Relaxed structures: amorphous Ge40S54Te6

A learned potential made each cell by melting and quenching, and DFT then relaxed it at 0 K.

A cell of the glass, with its volume free (Ge40S54Te6), relaxed in r2SCAN+rVV10:
100
Lattice="13.7752 0 0 0 13.7752 0 0 0 13.7752" pbc="T T T"
Ge 10.728 0.538 0.056
S 7.734 7.029 0.056
Ge 1.154 9.451 0.105
Te 3.928 5.511 0.175
Ge 9.96 7.195 0.254
S 6.317 1.897 0.363
Ge 4.177 2.856 0.439
Te 0.246 6.96 0.622
S 6.974 10.453 0.782
S 2.137 0.126 0.904
Ge 9.339 3.987 0.995
S 10.444 9.176 1.131
S 0.908 3.402 1.616
S 10.651 5.653 1.697
S 9.925 13.062 1.671
Ge 1.935 5.339 1.83
S 1.008 10.678 1.894
Ge 8.418 9.453 2.097
Ge 2.644 1.908 2.227
S 6.323 4.541 2.449
Ge 6.936 2.41 2.464
Ge 3.319 11.18 2.458
S 9.147 2.559 2.725
S 7.694 7.616 3.109
S 4.114 8.981 3.102
S 12.45 1.405 3.338
S 5.823 0.792 3.558
Ge 10.967 13.536 3.623
S 8.555 11.037 3.678
Te 0.022 8.506 3.938
S 12.216 4.947 4.315
S 12.074 11.694 4.258
Te 2.54 5.603 4.49
Ge 2.562 8.308 4.453
S 2.249 11.827 4.546
S 9.163 0.108 4.882
Ge 2.055 1.245 4.916
Ge 6.357 5.223 4.989
S 10.674 8.373 5.024
Ge 10.305 10.54 4.979
Ge 12.471 2.858 5.114
Ge 8.409 8.008 5.236
Ge 13.774 6.232 5.279
S 8.621 5.727 5.617
Ge 5.656 1.527 5.684
S 7.267 3.082 5.674
Te 5.924 11.362 5.947
S 0.659 2.8 6.068
S 3.712 2.395 6.168
Ge 3.308 11.071 6.296
Ge 6.197 8.616 6.429
S 10.698 2.861 6.495
S 2.895 8.875 6.642
Ge 10.092 0.746 6.79
S 9.514 11.097 7.017
S 12.079 13.629 7.3
S 13.032 10.129 7.406
Ge 6.402 13.646 7.438
Ge 7.979 4.461 7.657
Ge 13.599 6.394 7.789
S 2.394 12.399 7.841
Te 5.351 5.204 7.888
Ge 11.471 11.591 7.937
S 8.439 0.5 8.321
S 7.024 8.901 8.541
S 12.429 4.698 8.675
S 1.818 5.785 8.674
S 10.354 7.92 8.655
Ge 12.546 8.407 8.844
S 5.325 0.295 9.371
S 1.449 2.099 9.39
Ge 6.206 7.068 9.424
Ge 0.616 4.109 9.603
Ge 3.678 12.528 9.66
S 1.696 9.477 9.78
S 11.333 1.702 10.018
S 11.23 11.5 10.164
S 4.945 10.801 10.294
S 7.939 6.071 10.456
Ge 9.482 7.715 10.709
S 4.45 7.19 10.816
Ge 0.09 8.294 10.981
Ge 3.495 9.233 10.98
Ge 11.215 13.525 11.017
S 2.205 13.043 11.26
Ge 9.627 2.506 11.407
S 8.792 9.593 11.597
Ge 1.383 1.713 11.722
S 0.372 4.383 11.811
Ge 1.585 6.362 12.023
S 9.206 0.139 12.141
S 3.813 2.051 12.127
S 10.957 6.7 12.08
S 13.318 9.976 12.475
Ge 6.778 9.008 12.699
S 12.499 13.401 12.85
Ge 3.842 13.517 13.053
S 3.31 9.452 13.231
S 10.986 2.77 13.543
Ge 7.051 4.7 13.766

A cell of the glass, with its volume free (Ge40S54Te6), relaxed in r2SCAN+rVV10:
100
Lattice="13.8995 0 0 0 13.8995 0 0 0 13.8995" pbc="T T T"
Ge 7.063 5.634 0.019
S 11.206 8.784 0.145
Ge 1.1 7.99 0.188
S 12.352 5.452 0.369
Ge 2.058 11.454 0.369
S 10.246 1.383 0.769
S 13.794 11.115 0.972
Ge 8.104 11.173 0.971
Ge 0.722 4.562 1.081
Ge 9.299 7.626 1.247
Ge 8.978 3.128 1.277
Ge 3.365 1.492 1.417
S 1.232 0.772 1.498
S 6.927 2.232 1.461
Ge 4.039 11.637 2.061
S 6.458 5.808 2.159
S 4.68 0.005 2.31
S 8.682 9.546 2.369
S 3.593 3.481 2.481
Ge 11.605 6.313 2.507
S 7.929 12.84 2.505
Ge 9.801 0.132 2.595
Ge 5.809 3.734 2.656
Ge 0.94 8.205 2.651
Te 3.529 8.206 2.933
S 9.88 4.494 2.954
S 11.726 12.961 2.98
Ge 13.809 10.438 3.143
S 12.779 2.42 3.313
Te 0.308 5.834 3.585
Ge 11.371 10.738 4.117
Te 1.942 11.865 4.066
Ge 13.303 0.384 4.346
S 9.262 1.403 4.342
Ge 10.886 2.934 4.262
S 6.513 3.387 4.715
S 8.129 6.822 4.819
Ge 3.151 9.75 4.985
S 11.636 7.923 5.423
Te 5.538 10.291 5.742
Ge 6.68 5.335 5.767
S 4.573 6.136 5.909
S 11.175 4.062 6.172
Ge 9.567 7.817 6.237
S 8.783 9.905 6.252
S 11.874 0.692 6.376
S 1.705 8.765 6.429
S 12.066 11.358 6.398
S 7.141 0.101 6.619
S 3.85 1.381 6.571
S 0.868 2.966 6.639
Ge 12.622 2.659 7.144
S 1.111 13.07 7.126
Ge 12.94 8.416 7.436
Ge 1.879 1.181 7.59
S 7.434 4.334 7.57
Ge 10.133 11.031 7.663
Ge 5.237 0.123 7.821
S 13.31 6.107 7.797
Ge 4.664 6.963 7.985
Ge 5.024 11.568 7.951
Ge 12.841 13.059 7.982
Ge 8.438 12.864 8.107
S 9.928 6.866 8.226
S 6.649 7.952 8.186
Ge 2.866 8.634 8.366
Ge 7.88 6.187 8.691
S 3.377 10.668 9.178
S 6.95 11.394 9.223
S 12.214 2.591 9.339
S 4.429 5.234 9.379
Ge 11.19 9.455 9.353
S 9.051 0.175 9.819
S 1.944 1.321 9.829
Ge 0.167 6.354 9.819
S 5.386 0.834 9.876
S 1.45 8.183 10.068
Ge 0.29 2.691 10.397
S 1.339 4.644 10.606
S 7.781 5.547 10.766
S 9.412 9.127 10.832
Ge 7.041 13.379 10.899
Ge 5.611 6.107 11.05
S 12.197 6.798 11.03
Te 12.632 10.978 11.052
S 5.176 8.251 11.241
Ge 10.587 10.229 12.327
S 1.705 12.641 12.342
S 13.591 1.942 12.431
S 5.226 4.926 12.903
S 3.441 1.857 13.095
Ge 12.785 7.382 13.104
S 2.458 9.487 13.062
Ge 1.477 0.792 13.156
S 8.965 4.514 13.467
S 7.656 7.722 13.457
Te 5.866 11.092 13.514
S 9.701 11.93 13.476
Ge 4.973 8.456 13.59
S 2.121 6.045 13.874

A cell of the glass, with its volume free (Ge40S54Te6), relaxed in r2SCAN+rVV10:
100
Lattice="13.7346 0 0 0 13.7346 0 0 0 13.7346" pbc="T T T"
S 9.249 11.019 0.169
S 5.812 6.714 0.5
S 0.804 8.951 0.51
Ge 10.474 5.141 0.681
Ge 2.325 10.521 1.017
S 8.325 4.865 1.105
Ge 7.24 10.366 1.188
S 12.219 11.661 1.235
S 6.472 12.635 1.289
S 1.636 5.491 1.431
Ge 11.705 0.259 1.491
Te 11.43 7.47 1.477
S 3.406 2.004 1.609
S 4.205 9.465 1.59
S 11.665 3.756 1.903
Ge 2.629 3.853 2.636
S 1.882 11.993 2.594
Ge 12.833 5.525 3.006
Ge 13.475 11.312 2.983
S 9.896 13.682 3.015
Ge 9.614 7.479 3.568
S 13.705 9.163 3.562
S 5.094 6.663 3.701
S 0.859 3.014 3.798
S 10.337 9.863 3.889
S 6.031 3.15 3.964
Ge 4.367 4.671 4.21
S 6.533 13.651 4.614
S 7.02 10.298 4.711
Ge 3.639 8.156 4.786
S 13.044 12.488 4.883
Ge 11.004 13.451 4.876
S 3.147 0.849 5.179
Ge 5.244 1.568 5.294
Te 11.32 6.355 5.394
Ge 12.17 9.076 5.351
Te 1.532 6.311 5.475
Ge 9.066 10.475 5.624
Te 11.297 2.181 5.797
Ge 1.948 2.657 5.754
Ge 5.962 11.89 5.838
S 3.799 11.33 5.972
Ge 3.318 4.632 6.423
S 9.635 12.481 6.428
Te 7.887 4.999 6.863
S 4.789 7.862 6.854
Ge 13.583 2.38 7.104
Ge 8.253 2.272 7.226
S 8.927 8.865 7.16
S 1.302 9.39 7.207
S 5.63 1.992 7.516
Ge 5.507 4.31 7.703
Ge 0.301 6.74 7.917
S 13.23 0.2 8.015
S 6.354 12.121 8.039
S 13.014 4.323 8.137
Ge 3.144 8.373 8.196
Ge 4.17 11.633 8.154
S 11.895 10.638 8.256
Ge 10.277 9.155 8.942
S 3.083 13.484 8.856
Ge 0.256 10.342 8.977
S 2.315 6.573 9.148
Ge 1.042 12.727 9.235
S 10.661 7.077 9.543
S 3.731 10.028 9.632
S 1.563 2.798 9.837
S 5.482 4.485 9.947
S 6.566 7.689 9.923
Te 8.91 2.703 9.98
Ge 12.285 0.988 10.141
Ge 7.66 5.632 10.207
S 10.878 12.939 10.421
S 9.167 10.366 10.462
Ge 13.195 3.832 10.629
Ge 6.164 2.13 10.718
S 13.693 9.214 10.853
Ge 9.302 0.471 11.266
Ge 7.705 8.915 11.321
S 0.342 13.433 11.307
S 7.389 13.111 11.52
Ge 1.697 1.554 11.617
S 0.346 5.849 11.778
Ge 11.117 7.273 11.92
S 3.3 7.768 11.909
S 3.683 0.76 12.163
S 10.644 4.974 12.193
Ge 1.712 9.298 12.238
S 3.52 4.399 12.443
S 6.144 10.097 12.498
S 2.628 11.291 12.652
Ge 7.479 5.822 12.908
S 8.82 7.809 12.904
S 6.445 2.696 13.006
Ge 1.428 4.562 13.15
S 0.46 2.497 13.243
Ge 4.282 2.563 13.393
Ge 4.813 8.456 13.39
S 9.635 0.879 13.553
Ge 8.139 12.87 13.661

A cell of the glass, with its volume free (Ge40S54Te6), relaxed in r2SCAN+rVV10:
100
Lattice="13.8111 0 0 0 13.8111 0 0 0 13.8111" pbc="T T T"
S 3.854 5.486 0.107
Ge 6.968 5.674 0.136
Ge 10.67 13.585 0.099
Ge 12.227 10.063 0.339
S 6.297 2.764 0.375
S 7.625 8.01 0.379
Ge 4.202 3.387 0.763
S 2.99 12.579 0.798
S 11.338 8.105 0.945
S 3.83 8.903 0.897
S 9.106 4.743 1.106
S 10.611 11.492 1.132
S 0.442 4.724 1.377
S 11.327 1.352 1.459
S 0.137 10.597 1.553
S 6.516 11.142 1.775
Ge 8.207 2.682 2.117
Ge 8.147 8.578 2.633
Ge 5.009 9.686 2.613
S 3.583 3.175 2.881
Ge 12.818 7.924 2.936
Ge 8.93 6.115 3.007
Ge 12.465 11.886 2.952
Ge 3.421 12.645 3.015
Ge 1.862 4.621 3.088
S 8.77 13.26 3.259
S 5.15 0.216 3.409
S 6.014 7.957 3.49
Ge 6.706 12.438 3.599
S 2.452 6.689 3.714
S 1.631 13.703 3.849
Te 6.903 4.485 3.979
Te 11.282 5.783 4.034
S 3.555 10.67 4.005
S 0.476 3.627 4.555
Te 11.884 9.802 4.581
S 9.99 2.503 4.763
Ge 9.172 0.468 5.209
S 6.518 11.439 5.521
Ge 8.736 10.682 5.633
Ge 8.101 3.115 5.861
Ge 2.544 6.324 5.925
Ge 2.195 0.525 5.971
Ge 1.974 2.995 6.098
S 7.293 1.039 6.247
S 3.686 4.405 6.191
Ge 10.794 7.413 6.234
S 10.818 13.137 6.209
Te 8.045 8.03 6.403
S 0.41 6.636 6.622
S 4.005 7.746 6.797
S 1.631 10.579 6.89
S 3.843 13.455 7.038
S 0.383 13.789 7.2
S 11.805 3.748 7.277
Ge 10.117 5.291 7.494
S 8.25 4.052 7.851
Ge 13.416 5.033 8.019
Ge 2.844 9.2 8.057
S 8.485 11.279 8.081
S 1.236 3.451 8.271
Ge 2.13 12.373 8.402
Ge 10.286 12.752 8.359
Ge 8.7 9.104 8.71
S 4.588 10.443 8.837
S 12.177 11.788 9.063
Ge 13.738 1.491 9.152
S 10.764 8.542 9.192
S 9.664 0.661 9.521
S 1.414 8.19 9.481
Ge 10.597 6.26 9.732
S 12.84 6.005 9.937
Te 4.725 3.784 10.331
S 7.415 8.534 10.446
S 1.794 0.854 10.471
Te 5.985 1.266 10.545
Ge 5.402 9.537 10.709
Ge 8.218 13.334 11.037
Ge 11.516 11.663 11.205
Ge 2.677 2.705 11.316
S 9.365 11.305 11.348
S 4.399 7.674 11.413
Ge 2.303 8.442 11.483
S 1.053 4.223 11.657
S 7.682 5.357 11.82
S 10.764 3.003 11.946
Ge 9.701 6.33 12.021
S 12.539 9.827 11.952
S 2.149 10.612 11.955
S 5.645 11.086 12.332
S 12.295 13.417 12.357
Ge 9.541 8.65 13.008
S 1.005 7.503 13.066
S 8.674 0.393 13.164
Ge 5.535 0.627 13.159
Ge 11.196 4.766 13.264
S 3.182 1.771 13.371
Ge 12.502 2.45 13.371
Ge 1.671 5.409 13.431
Ge 3.726 10.759 13.52

A cell of the glass, with its volume free (Ge40S54Te6), relaxed in r2SCAN+rVV10:
100
Lattice="13.9114 0 0 0 13.9114 0 0 0 13.9114" pbc="T T T"
Ge 11.205 12.948 0.918
S 10.739 7.07 1.041
S 12.517 11.143 0.972
S 5.489 7.839 1.075
S 9.187 12.067 1.178
Ge 7.952 0.013 1.436
S 9.325 1.764 1.42
Ge 9.908 4.675 1.433
Ge 3.962 6.309 1.426
S 5.779 11.242 1.356
S 5.135 4.342 1.482
S 1.512 12.984 1.606
S 3.805 1.256 1.906
Ge 9.21 8.595 1.978
S 2.608 9.621 2.301
Ge 13.58 12.281 2.579
S 12.151 0.153 2.685
Ge 4.074 3.144 3.026
Ge 4.463 10.669 3.041
Ge 6.719 7.724 3.055
S 13.867 7.901 3.226
Ge 2.68 13.841 3.328
S 7.114 0.175 3.425
S 10.423 9.336 3.734
S 2.244 4.12 3.81
Ge 3.116 6.19 3.866
Ge 1.172 9.586 4.024
S 11.474 5.801 4.12
S 8.353 4.141 4.181
Ge 7.775 11.976 4.277
S 5.753 9.448 4.352
Ge 11.996 7.954 4.5
S 3.874 12.313 4.46
S 13.822 11.359 4.551
Ge 10.607 0.914 4.713
S 5.356 6.285 4.654
S 1.512 0.943 4.858
S 5.22 2.562 4.88
S 10.175 12.534 5.196
Ge 6.41 4.37 5.254
Ge 9.653 5.564 5.346
S 8.454 7.382 5.935
S 2.081 9.253 6.015
Ge 2.097 7.02 6.086
S 12.448 1.173 6.159
S 0.353 5.781 6.358
S 6.845 12.744 6.413
S 12.069 8.662 6.58
Ge 2.813 0.278 6.803
Ge 8.928 12.788 7.042
S 6.58 4.492 7.45
S 1.43 12.487 7.658
Te 10.364 4.887 7.785
Ge 8.057 6.165 7.791
S 3.565 6.736 7.825
Ge 12.73 6.897 7.908
Ge 11.593 0.749 8.14
S 9.34 0.845 8.051
S 9.495 10.915 8.088
S 2.028 2.278 8.363
S 5.642 1.6 8.501
S 4.24 10.463 8.878
S 12.064 12.714 9.135
S 1.071 8.895 9.342
S 12.36 2.419 9.477
Ge 0.333 13.051 9.459
Ge 2.286 7.005 9.631
Ge 3.872 2.213 9.712
Te 6.862 7.201 9.742
Ge 11.063 8.154 9.782
Ge 5.892 11.562 9.784
Ge 0.455 1.554 9.92
Ge 8.231 10.974 9.914
Ge 5.795 0.043 10.091
S 0.86 5.376 10.131
Ge 8.785 8.723 10.593
S 4.226 4.131 10.724
Ge 3.413 10.114 11.04
S 3.875 0.511 11.174
Te 11.097 5.953 11.244
S 11.856 9.823 11.211
Ge 0.099 9.486 11.325
S 3.789 7.294 11.352
S 9.086 12.411 11.45
Ge 7.745 0.269 11.608
S 8.893 2.188 11.62
Ge 2.189 4.443 11.704
Te 0.993 11.945 11.748
S 5.525 11.011 12.009
Te 1.011 2.247 12.37
S 8.43 8.673 12.803
S 11.615 0.157 12.963
Ge 2.581 6.468 13.135
Ge 9.454 6.707 13.077
Ge 10.333 1.976 13.335
Te 0.434 7.927 13.387
S 6.512 0.341 13.608
S 11.53 3.742 13.736
Ge 4.631 12.549 13.721
S 8.125 5.151 13.869

A cell of the glass, with its volume free (Ge40S54Te6), relaxed in r2SCAN+rVV10:
100
Lattice="13.7676 0 0 0 13.7676 0 0 0 13.7676" pbc="T T T"
S 3.718 6.298 0.011
S 7.762 0.446 0.171
Ge 7.536 9.734 0.219
Ge 11.137 8.984 0.454
Te 12.029 5.868 0.561
Ge 2.325 13.11 0.924
Ge 5.854 13.267 0.867
S 6.278 7.943 1.161
Ge 12.167 12.729 1.393
S 4.423 1.07 1.717
Ge 1.013 10.079 1.725
S 6.464 3.986 1.831
S 0.883 7.814 1.805
Ge 2.74 6.422 1.997
Te 0.171 0.747 2.139
Ge 8.865 0.948 2.065
S 9.895 2.962 2.072
S 6.118 11.492 2.183
S 9.08 9.739 2.285
S 9.24 6.285 2.492
S 12.775 10.753 2.529
S 2.075 4.349 2.613
Ge 7.687 8.033 2.818
S 10.307 13.146 2.788
Ge 5.767 2.245 3.045
Ge 8.326 4.278 3.008
Te 2.949 11.156 3.033
S 4.292 6.621 3.606
Ge 7.926 11.435 3.71
S 7.441 0.933 3.81
Ge 11.85 7.531 4.258
Ge 3.422 4.667 4.363
S 13.328 5.718 4.447
Ge 13.459 0.168 4.831
S 4.719 2.912 4.892
Te 6.668 9.109 4.931
Ge 1.402 12.019 4.999
S 7.819 4.303 5.156
S 2.027 8.259 5.399
S 1.305 1.695 5.535
Te 11.599 2.783 5.762
S 10.306 6.765 5.89
Ge 0.919 6.399 6.04
Ge 9.833 4.638 6.143
S 12.342 9.245 6.113
Ge 0.749 9.925 6.147
S 3.2 12.491 6.303
S 2.548 4.886 6.395
S 10.306 12.903 6.754
Ge 8.813 8.886 7.003
Ge 5.021 7.493 7.102
Ge 2.047 0.407 7.179
Ge 10.25 1.285 7.39
S 8.026 1.541 7.509
S 4.649 9.706 7.792
S 0.092 13.424 7.949
S 13.723 6.394 8.013
S 7.291 7.291 8.008
S 5.879 4.013 8.311
Ge 12.769 8.435 8.321
S 9.549 4.684 8.378
S 0.991 9.837 8.402
S 8.042 10.542 8.517
S 3.566 1.254 8.572
Ge 9.616 12.037 8.696
Ge 7.926 3.275 8.883
S 11.3 1.525 9.374
S 3.927 6.864 9.385
Ge 10.319 7.887 9.432
S 11.632 11.321 9.546
S 0.711 3.493 9.607
Ge 0.355 11.892 9.689
Ge 4.566 9.117 9.897
Ge 5.312 5.216 10.094
Ge 2.273 2.112 10.153
Ge 7.814 7.695 10.256
S 8.516 13.09 10.315
S 11.211 6.106 10.632
Ge 9.713 1.111 10.866
S 3.028 10.273 10.949
S 8.224 2.793 11.057
Ge 10.894 9.742 11.077
S 6.337 9.241 11.184
S 6.981 5.817 11.358
S 1.152 6.654 11.374
S 1.278 0.736 11.561
Ge 13.441 2.616 11.593
Te 4.053 3.496 11.661
Ge 12.776 6.79 12.054
S 12.817 9.069 12.161
Ge 2.158 5.121 12.637
Ge 11.991 12.703 12.602
S 10.736 0.934 12.841
S 10.226 11.072 12.838
S 4.772 12.575 12.816
S 9.249 8.072 13.069
Ge 3.85 10.365 13.149
S 0.888 3.649 13.539
S 1.37 11.131 13.531
Ge 9.36 5.791 13.696
